Relaxed surfaces of ZnAlON (Pca21)

Miller indices refer to the conventional cell with roughly a = 5.5 Å, b = 6.4 Å, c = 5.1 Å. A slab's termination, or an adsorbate's site, needn't be the most stable one. Unless it was free, the lattice is the bulk crystal's, which may come from another functional.

A (010) slab (8 Al, 8 N, 8 O and 8 Zn atoms), relaxed in r2SCAN:
32
Lattice="5.0974 0 0 0 5.4769 0 0 0 24.8097" pbc="T T F"
O 2.019 0.387 6.968
O 4.568 2.351 6.968
Zn 0.119 0.555 7.156
Zn 2.668 2.183 7.156
Al 5.083 3.213 8.463
N 1.856 3.267 8.545
N 4.405 4.949 8.545
Al 2.534 5.003 8.463
N 1.856 0.524 9.934
N 4.405 2.215 9.934
Al 5.079 0.472 10.003
Al 2.53 2.266 10.003
O 2.025 3.103 11.533
Zn 5.074 3.154 11.515
Zn 2.525 5.062 11.515
O 4.573 5.112 11.533
O 2.025 0.365 13.276
Zn 5.074 0.415 13.295
Zn 2.525 2.323 13.295
O 4.573 2.373 13.276
Al 5.079 3.211 14.807
Al 2.53 5.005 14.807
N 1.856 3.262 14.875
N 4.405 4.953 14.875
N 1.856 0.528 16.264
Al 5.083 0.474 16.347
N 4.405 2.21 16.264
Al 2.534 2.264 16.347
Zn 0.119 3.294 17.654
Zn 2.668 4.921 17.654
O 2.019 3.126 17.842
O 4.568 5.09 17.842
